Relaxed structures: Cmcm FeAl6(001) on Fm-3m Ag(110)

2 cells of FeAl6(001) on 4 of Ag(110), with [1-10] along [1-1-2]; the film is strained by +2.9% and −2.7% in the plane and +0.5% along its normal. The learned potential PET-MAD placed the film on the substrate, for up to three pairs of terminations. DFT then relaxed up to 6 Å on each side of the interface, with the rest of the substrate held and the rest of the film rigid, and the same atoms of each slab alone.

The interface (32 Ag, 36 Al and 6 Fe atoms), relaxed in r2SCAN+rVV10:
74
Lattice="2.8869 4.0827 0 -8.6606 4.0827 0 0 0 38.4" pbc="T T F"
Ag -4.33 2.042 7.498
Ag -1.443 2.042 7.498
Ag 1.444 2.042 7.498
Ag -4.33 6.125 7.498
Ag -8.658 4.084 8.821
Ag -5.771 4.084 8.821
Ag -2.884 4.084 8.821
Ag 0.003 4.084 8.821
Ag -4.326 2.042 10.322
Ag -1.439 2.042 10.322
Ag -7.213 6.125 10.322
Ag -4.326 6.125 10.322
Ag 0.001 0.001 11.745
Ag -5.773 4.083 11.745
Ag -2.886 4.083 11.745
Ag 0.001 4.083 11.745
Ag 1.433 2.028 13.131
Ag -4.31 2.042 13.185
Ag -1.456 2.043 13.23
Ag -4.319 6.133 13.153
Ag -5.734 4.082 14.618
Ag 2.837 4.064 14.614
Ag -2.842 4.108 14.681
Ag -0.017 4.069 14.68
Ag -7.254 6.046 15.896
Ag -4.267 2.123 16.049
Ag -4.314 6.162 15.954
Ag -1.458 1.998 16.215
Ag 0.028 3.972 17.622
Ag -5.811 4.089 17.656
Ag -2.902 4.545 17.684
Ag -5.845 7.086 18.007
Al 0.465 1.362 18.201
Al -3.801 2.252 18.583
Al -3.369 6.504 19.864
Al -1.704 3.779 19.966
Al 1.044 4.716 19.951
Fe -4.221 4.145 20.131
Al -6.027 5.715 20.118
Fe 0.196 2.347 20.257
Al -8.082 4.217 20.986
Al -3.743 2.216 21.262
Al -1.128 2.05 22.246
Al -5.519 4.066 22.216
Al -3.011 4.777 22.195
Al 1.381 2.792 22.255
Al -0.433 4.621 23.08
Al -4.753 6.71 23.064
Fe 0.04 2.697 24.412
Al -2.488 3.095 24.41
Al 2.098 4.389 24.41
Fe -4.291 4.738 24.412
Al -6.818 5.136 24.41
Al -2.232 6.43 24.41
Al -0.422 4.63 25.715
Al -4.753 6.671 25.715
Al -1.128 2.026 26.574
Al 1.346 2.816 26.578
Al -5.458 4.067 26.574
Al -2.985 4.858 26.578
Al -3.66 2.272 27.556
Al -7.99 4.313 27.556
Al -1.593 3.87 28.619
Al -5.924 5.911 28.619
Fe 0.207 2.21 28.705
Fe -4.123 4.251 28.705
Al 1.064 4.597 28.894
Al -3.266 6.638 28.894
Al -3.665 2.248 30.255
Al -7.995 4.289 30.255
Al -1.06 2.428 30.858
Al 1.527 2.685 30.932
Al -5.391 4.47 30.858
Al -2.803 4.727 30.932

The strained slab of Cmcm FeAl6(001) alone (36 Al and 6 Fe atoms), relaxed in r2SCAN+rVV10:
42
Lattice="2.8869 4.0827 0 -8.6606 4.0827 0 0 0 25.92" pbc="T T F"
Al -0.945 2.157 6.559
Al -3.546 2.496 7.11
Al -6.066 5.745 8.286
Al 0.995 4.48 8.407
Al -3.232 6.526 8.364
Al -1.663 3.944 8.537
Fe 0.118 2.202 8.576
Fe -4.17 4.234 8.609
Al -8.012 4.163 9.371
Al -3.687 2.288 9.773
Al 1.393 2.689 10.613
Al -5.525 4.142 10.622
Al -1.109 1.979 10.652
Al -3.001 4.836 10.676
Al -0.408 4.564 11.477
Al -4.755 6.725 11.493
Fe 0.044 2.672 12.829
Al -2.484 3.07 12.827
Al 2.102 4.363 12.827
Fe -4.287 4.713 12.829
Al -6.814 5.111 12.827
Al -2.228 6.405 12.827
Al -0.419 4.605 14.132
Al -4.749 6.646 14.132
Al -1.124 2.001 14.99
Al 1.349 2.791 14.994
Al -5.454 4.042 14.99
Al -2.981 4.833 14.994
Al -3.656 2.246 15.973
Al -7.986 4.288 15.973
Al -1.59 3.845 17.036
Al -5.92 5.886 17.036
Fe 0.211 2.185 17.122
Fe -4.12 4.226 17.122
Al 1.068 4.571 17.311
Al -3.262 6.613 17.311
Al -3.661 2.223 18.672
Al -7.991 4.264 18.672
Al -1.057 2.403 19.275
Al 1.531 2.66 19.348
Al -5.387 4.444 19.275
Al -2.799 4.701 19.348

The interface (32 Ag, 36 Al and 6 Fe atoms), relaxed in r2SCAN+rVV10:
74
Lattice="2.8869 4.0827 0 -8.6606 4.0827 0 0 0 38.4" pbc="T T F"
Ag -4.33 2.042 7.6
Ag -1.443 2.042 7.6
Ag 1.444 2.042 7.6
Ag -4.33 6.125 7.6
Ag -8.658 4.084 8.923
Ag -5.771 4.084 8.923
Ag -2.884 4.084 8.923
Ag 0.003 4.084 8.923
Ag -4.326 2.042 10.423
Ag -1.439 2.042 10.423
Ag -7.213 6.125 10.423
Ag -4.326 6.125 10.423
Ag 0.001 0.001 11.846
Ag -5.773 4.083 11.846
Ag -2.886 4.083 11.846
Ag 0.001 4.083 11.846
Ag -1.456 6.113 13.225
Ag -1.433 2.033 13.271
Ag 1.459 2.063 13.292
Ag -4.328 6.132 13.315
Ag -2.923 4.034 14.735
Ag -5.789 4.116 14.718
Ag 0.008 4.075 14.716
Ag -8.61 4.117 14.796
Ag -1.5 6.057 15.992
Ag -1.438 2.031 16.112
Ag 1.471 2.179 16.215
Ag -4.338 6.095 16.246
Ag -5.819 4.063 17.527
Ag -0.118 4.146 17.677
Ag -0.079 0.36 17.888
Ag -2.98 3.283 18.025
Al -2.404 5.731 18.383
Al -6.709 6.152 18.807
Al -0.589 2.652 19.82
Al -7.158 3.403 19.823
Al -4.658 4.489 19.905
Al -3.017 1.531 19.963
Al 1.825 3.941 20.611
Al -2.524 5.842 20.949
Al 0.97 1.418 21.82
Fe -1.542 1.791 22.014
Al -3.377 3.43 22.098
Fe -5.898 3.831 22.075
Al -5.053 6.203 22.133
Al -0.704 4.145 22.156
Al 1.809 3.906 23.269
Al -2.563 6.059 23.504
Al -2.82 1.712 24.236
Al -0.28 2.316 24.208
Al -7.224 3.841 24.207
Al -4.653 4.441 24.26
Al -2.082 4.233 25.126
Al -6.412 6.274 25.126
Al 0.186 0.643 26.413
Fe -1.619 2.291 26.388
Al -4.144 2.685 26.413
Al 0.437 3.982 26.433
Fe -5.949 4.332 26.388
Al -3.894 6.023 26.433
Al -2.07 4.225 27.782
Al -6.4 6.266 27.782
Al -2.816 1.674 28.559
Al -0.303 2.332 28.561
Al -7.146 3.716 28.559
Al -4.634 4.373 28.561
Al 1.86 3.886 29.702
Al -2.47 5.927 29.702
Fe -1.547 1.884 30.552
Fe -5.877 3.926 30.552
Al 0.877 1.316 30.849
Al -3.453 3.357 30.849
Al -0.546 4.134 30.798
Al -4.876 6.176 30.798

The strained slab of Cmcm FeAl6(001) alone (36 Al and 6 Fe atoms), relaxed in r2SCAN+rVV10:
42
Lattice="2.8869 4.0827 0 -8.6606 4.0827 0 0 0 25.6" pbc="T T F"
Al -6.16 6.227 6.67
Al -1.928 3.909 7.21
Al -0.025 2.188 7.69
Al -7.124 3.791 7.742
Al -2.788 1.511 7.756
Al -4.526 4.424 7.791
Al -2.438 6.011 8.647
Al 1.929 3.848 8.659
Al -4.924 6.222 9.948
Fe -1.45 1.792 9.957
Al -3.265 3.424 10
Fe -5.762 3.832 10.03
Al -0.59 4.151 9.983
Al -7.572 5.475 10.039
Al 1.905 3.937 11.275
Al -2.437 5.965 11.287
Al -2.772 1.687 12.17
Al -0.252 2.403 12.165
Al -7.105 3.729 12.184
Al -4.584 4.442 12.174
Al -2.036 4.242 13.072
Al -6.366 6.284 13.072
Fe -1.573 2.301 14.333
Fe -5.903 4.342 14.333
Al 0.232 0.653 14.359
Al -4.098 2.694 14.359
Al 0.482 3.992 14.378
Al -3.848 6.033 14.378
Al -2.024 4.234 15.728
Al -6.354 6.276 15.728
Al -2.77 1.684 16.504
Al -0.257 2.342 16.507
Al -7.1 3.725 16.504
Al -4.588 4.383 16.507
Al 1.906 3.895 17.647
Al -2.424 5.937 17.647
Fe -1.501 1.894 18.498
Fe -5.831 3.936 18.498
Al -0.5 4.144 18.744
Al -4.83 6.185 18.744
Al 0.923 1.325 18.794
Al -3.407 3.367 18.794

The interface (32 Ag, 36 Al and 6 Fe atoms), relaxed in r2SCAN+rVV10:
74
Lattice="2.8869 4.0827 0 -8.6606 4.0827 0 0 0 38.4" pbc="T T F"
Ag -4.33 2.042 7.266
Ag -1.443 2.042 7.266
Ag 1.444 2.042 7.266
Ag -4.33 6.125 7.266
Ag -8.658 4.084 8.589
Ag -5.771 4.084 8.589
Ag -2.884 4.084 8.589
Ag 0.003 4.084 8.589
Ag -4.326 2.042 10.089
Ag -1.439 2.042 10.089
Ag -7.213 6.125 10.089
Ag -4.326 6.125 10.089
Ag 0.001 0.001 11.512
Ag -5.773 4.083 11.512
Ag -2.886 4.083 11.512
Ag 0.001 4.083 11.512
Ag -4.345 2.049 12.919
Ag -1.447 2.026 12.929
Ag -7.213 6.114 12.957
Ag -4.342 6.135 12.984
Ag -0.016 4.058 14.304
Ag -5.793 4.091 14.405
Ag -2.912 4.084 14.381
Ag -5.775 8.161 14.462
Ag -1.481 1.993 15.807
Ag -1.485 6.131 15.763
Ag -7.208 6.112 15.879
Ag -4.376 6.135 15.954
Ag -0.087 4.061 17.024
Ag -2.943 4.07 17.189
Ag -5.776 4.018 17.273
Ag 0.042 0.065 17.424
Al -3.207 6.131 18.943
Al -5.842 5.947 19.03
Al -1.469 3.531 19.177
Al 1.076 4.252 19.225
Al -4.117 3.694 19.669
Al 0.326 1.621 19.85
Al -6.502 3.978 21.101
Al -2.205 1.954 21.239
Al -1.987 5.31 21.21
Fe -4.504 5.697 21.192
Fe -0.167 3.664 21.298
Al -6.286 7.341 21.338
Al -4.031 3.714 22.38
Al 0.298 1.7 22.5
Al -1.515 3.536 23.412
Al 1.007 4.249 23.427
Al -5.809 5.52 23.397
Al -3.309 6.287 23.363
Al -3.654 1.986 24.277
Al -7.984 4.027 24.277
Al -1.132 1.749 25.585
Al 1.499 2.497 25.586
Al -5.463 3.791 25.585
Fe -0.304 4.14 25.588
Al -2.832 4.538 25.586
Fe -4.634 6.181 25.588
Al -3.641 1.985 26.893
Al -7.971 4.026 26.893
Al -1.532 3.57 27.756
Al 1.011 4.213 27.756
Al -5.862 5.611 27.756
Al -3.319 6.254 27.756
Al 0.238 1.722 28.604
Al -4.092 3.764 28.604
Fe -0.222 3.67 29.801
Fe -4.553 5.711 29.801
Al -2.272 1.979 29.999
Al -6.603 4.02 29.999
Al 2.288 3.323 30.058
Al -2.042 5.364 30.058
Al 0.251 1.805 31.214
Al -4.079 3.846 31.214

The strained slab of Cmcm FeAl6(001) alone (36 Al and 6 Fe atoms), relaxed in r2SCAN+rVV10:
42
Lattice="2.8869 4.0827 0 -8.6606 4.0827 0 0 0 25.6" pbc="T T F"
Al 1.166 4.089 6.631
Al -3.164 6.13 6.631
Al -1.405 3.798 6.735
Al -5.735 5.84 6.735
Al 0.301 1.636 7.35
Al -4.03 3.677 7.35
Al -2.17 1.922 8.713
Al -6.5 3.963 8.713
Fe -0.151 3.636 8.947
Al -1.973 5.277 8.933
Fe -4.481 5.677 8.947
Al -6.303 7.318 8.933
Al 0.315 1.639 10.066
Al -4.015 3.68 10.066
Al -1.479 3.449 11.06
Al 1.004 4.251 11.05
Al -5.81 5.491 11.06
Al -3.326 6.292 11.05
Al -3.662 1.974 11.938
Al -7.992 4.015 11.938
Al -1.14 1.737 13.246
Al 1.491 2.484 13.246
Al -5.471 3.778 13.246
Fe -0.312 4.128 13.248
Al -2.839 4.526 13.246
Fe -4.642 6.169 13.248
Al -3.649 1.972 14.553
Al -7.979 4.014 14.553
Al -1.539 3.558 15.417
Al 1.003 4.201 15.417
Al -5.87 5.599 15.417
Al -3.327 6.242 15.417
Al 0.23 1.71 16.265
Al -4.1 3.751 16.265
Fe -0.23 3.658 17.461
Fe -4.56 5.699 17.461
Al -2.28 1.966 17.66
Al 2.281 3.311 17.719
Al -6.611 4.008 17.66
Al -2.05 5.352 17.719
Al 0.243 1.793 18.874
Al -4.087 3.834 18.874
